Relaxed crystal structures

FePd5 (Cmmm), relaxed in r2SCAN:
{"group": "Cmmm", "cell": {"a": 3.876, "b": 11.509, "c": 3.921}, "sites": [["Fe", "2a", 0, 0, 0], ["Pd", "2c", 0.5, 0, 0.5], ["Pd", "4i", 0, 0.3386, 0], ["Pd", "4j", 0, 0.1636, 0.5]]}

W3MnB4 (Pmm2), relaxed in r2SCAN:
{"group": "Pmm2", "cell": {"a": 3.068, "b": 3.138, "c": 8.272}, "sites": [["W", "1a", 0, 0, 0], ["W", "1b", 0, 0.5, 0.4893], ["W", "1c", 0.5, 0, 0.7022], ["Mn", "1d", 0.5, 0.5, 0.2102], ["B", "1a", 0, 0, 0.2773], ["B", "1b", 0, 0.5, 0.7913], ["B", "1c", 0.5, 0, 0.4005], ["B", "1d", 0.5, 0.5, 0.9181]]}

Mn5Fe5Si6 (Amm2), no spin, relaxed in r2SCAN:
{"group": "Amm2", "cell": {"a": 4.633, "b": 11.314, "c": 6.55}, "sites": [["Mn", "2a", 0, 0, 0], ["Mn", "4d", 0, 0.12, 0.3602], ["Mn", "4e", 0.5, 0.1182, 0.1219], ["Fe", "2b", 0.5, 0, 0.4857], ["Fe", "8f", 0.2509, 0.167, 0.7412], ["Si", "2a", 0, 0, 0.6383], ["Si", "2b", 0.5, 0, 0.8429], ["Si", "4d", 0, 0.1989, 0.0417], ["Si", "4e", 0.5, 0.1984, 0.4407]]}
